Relaxed surfaces of Bi4MgS7 (Cm)

Miller indices refer to the conventional cell with roughly a = 13.1 Å, b = 4.0 Å, c = 12.3 Å, beta = 105.0°. A slab's termination, or an adsorbate's site, needn't be the most stable one. Unless it was free, the lattice is the bulk crystal's, which may come from another functional.

A (001) slab (4 Bi, 1 Mg and 7 S atoms), relaxed in r2SCAN+rVV10 with the first 4 atoms held:
12
Lattice="3.9474 0 0 -1.9737 6.4429 0 0 0 24.1751" pbc="T T F"
S 1.974 1.916 10.315
S 1.974 5.425 12.34
Bi 0 3.623 12.632
S 1.974 1.673 13.888
S -0.001 1.135 7.159
Bi 1.972 2.83 7.913
S 0 4.636 9.061
Bi 1.973 6.433 9.633
Mg 1.974 6.334 14.652
S 0 4.605 15.07
Bi 1.974 2.601 16.272
S 0 0.923 16.912

A (010) slab (24 Bi, 6 Mg and 42 S atoms), relaxed in r2SCAN+rVV10 with the first 24 atoms held:
72
Lattice="12.0232 0 0 3.4319 12.4205 0 0 0 24.3286" pbc="T T F"
S 2.844 0.27 11.177
Bi 7.347 1.786 11.177
S 5.336 3.474 11.177
Bi 11.222 3.796 11.177
S 1.827 4.191 11.177
S 7.415 6.495 11.177
Bi 5.322 8.139 11.177
S 13.805 8.145 11.177
S 10.173 9.503 11.177
Mg 8.217 11.094 11.177
S 12.791 11.941 11.177
Bi 3.442 12.358 11.177
S 5.699 0.285 13.151
Bi 3.606 1.929 13.151
S 12.089 1.935 13.151
S 8.457 3.293 13.151
Mg 6.502 4.884 13.151
S 11.075 5.731 13.151
Bi 1.726 6.148 13.151
S 4.56 6.48 13.151
Bi 9.063 7.996 13.151
S 7.052 9.684 13.151
Bi 12.938 10.006 13.151
S 3.543 10.402 13.151
S 3.1 0.292 6.853
S 12.923 12.035 7.008
S 2.116 4.266 7.131
S 13.484 8.126 7.142
Bi 11.705 3.777 7.234
Bi 3.5 12.187 7.239
S 7.578 6.416 7.309
S 10.117 9.661 7.272
Bi 7.154 1.735 7.419
S 5.32 3.503 7.351
Bi 5.679 8.028 7.39
Mg 8.233 11.182 7.644
Bi 12.591 10.041 8.637
Bi 3.433 2.092 8.695
S 12.208 1.841 8.908
S 11.086 5.568 8.972
Bi 13.774 6.405 9.03
Bi 9.197 7.959 9.046
S 3.55 10.43 9.024
S 8.482 3.161 9.08
S 4.575 6.536 9.128
S 7.041 9.559 9.125
S 5.737 0.407 9.202
Mg 6.523 4.849 9.198
S 7.453 6.617 15.126
Mg 8.239 11.059 15.131
S 2.859 0.325 15.201
S 5.325 3.349 15.203
S 10.198 9.371 15.248
Bi 12.058 0.195 15.299
Bi 7.481 1.748 15.283
S 1.834 4.219 15.305
S 13.924 8.051 15.42
S 12.802 11.778 15.356
Bi 5.149 8.302 15.634
Bi 10.875 3.831 15.691
Mg 6.517 4.972 16.684
Bi 3.963 1.817 16.939
Bi 8.87 7.945 16.91
S 5.862 0.205 17.019
S 7.036 9.714 16.977
S 8.401 3.45 17.057
Bi 1.784 5.977 17.09
Bi 13.421 9.987 17.095
S 11.768 1.916 17.187
S 3.832 10.476 17.197
S 11.207 5.825 17.32
S 4.816 6.502 17.476

A (001) slab (4 Bi, 1 Mg and 7 S atoms), relaxed in r2SCAN+rVV10 with the first 3 atoms held:
12
Lattice="3.9474 0 0 -1.9737 6.4429 0 0 0 24.0246" pbc="T T F"
Bi 1.974 5.967 11.166
S 0 4.219 11.835
S 0 1.172 13.709
S 0.001 2.256 7.078
Bi 1.974 0.588 7.653
S 1.974 4.905 8.78
Mg 0.001 3.293 9.417
S 1.974 1.517 10.044
Bi 1.976 3.17 14.33
S 0.003 4.654 15.547
Bi 0.005 0.238 16.091
S 1.978 2.002 16.693

A (20-3) slab (12 Bi, 3 Mg and 21 S atoms), relaxed in r2SCAN+rVV10 with the first 12 atoms held:
36
Lattice="3.9474 0 0 1.9737 19.8588 0 0 0 24.9763" pbc="T T F"
S 1.974 2.457 10.99
S 1.974 18.951 11.121
S 3.947 15.099 11.581
S 3.947 11.187 11.943
Bi 1.974 13.233 12.113
Mg 3.947 1.262 12.405
Bi 1.974 4.724 12.385
Bi 1.974 9.333 12.688
Bi 3.947 17.921 12.685
S 3.947 7.462 13.27
S 3.947 3.431 13.673
S 1.974 0.342 13.986
S 3.947 7.613 7.197
S 1.973 4.205 7.323
S 3.947 0.336 7.618
S 1.975 16.591 8.333
Mg 1.973 6.432 8.351
Bi 3.948 9.584 8.724
Bi 3.946 18.838 8.743
Bi 3.947 3.244 8.832
Bi 3.948 14.775 8.979
S 1.974 12.813 9.542
S 1.973 8.423 9.983
S 3.949 5.474 10.294
S 1.974 17.101 14.69
S 3.942 13.825 14.878
S 1.974 9.908 15.291
Bi 3.946 7.93 15.803
S 1.973 6.02 15.965
Bi 1.973 19.346 16.148
Bi 3.947 3.815 16.333
Bi 1.969 12.994 16.411
Mg 3.946 16.088 16.395
S 1.973 2.183 16.915
S 3.947 18.279 17.561
S 1.973 15.104 17.697

A (31-1) slab (16 Bi, 4 Mg and 28 S atoms), relaxed in r2SCAN+rVV10 with the first 24 atoms held:
48
Lattice="8.7505 0 0 3.7217 11.6125 0 0 0 24.9659" pbc="T T F"
S 2.659 2.99 10.131
Bi 8.747 3.297 10.345
S 5.976 4.559 10.399
Mg 3.411 5.326 10.674
S 6.155 1.004 10.791
S 9.503 5.792 10.883
Bi 3.451 0.399 11.025
Bi 6.78 6.989 10.984
S 4.157 7.674 11.211
S 4.408 11.543 11.196
Bi 10.672 10.24 11.675
S 7.993 9.598 11.935
S 8.738 3.176 13.031
Bi 6.076 3.482 13.246
S 3.305 4.744 13.3
Mg 9.491 5.511 13.575
S 3.484 1.189 13.691
S 6.832 5.977 13.783
Bi 0.78 0.584 13.926
Bi 4.109 7.174 13.885
S 6.766 0.116 14.096
S 10.236 7.859 14.112
Bi 8.001 10.425 14.576
S 5.322 9.783 14.835
S 5.418 2.856 7.124
Bi 2.902 3.069 7.548
S 8.6 4.39 7.657
S 8.669 0.988 7.811
Mg 6.083 5.083 7.99
S 3.443 5.605 8.041
Bi 6.139 0.379 8.186
Bi 9.477 6.671 8.306
S 6.98 11.599 8.308
S 6.859 7.464 8.376
Bi 4.614 10.454 8.783
S 10.641 9.494 9.136
S 6.024 3.332 15.879
Bi 3.302 3.861 15.895
S 9.399 4.914 16.083
Mg 6.756 5.717 16.241
S 0.896 1.318 16.511
S 4.19 6.135 16.633
Bi 6.743 0.586 16.748
Bi 9.972 7.385 16.719
S 7.499 7.937 16.914
S 4.238 0.095 16.971
Bi 5.216 10.529 17.313
S 11.447 9.91 17.607
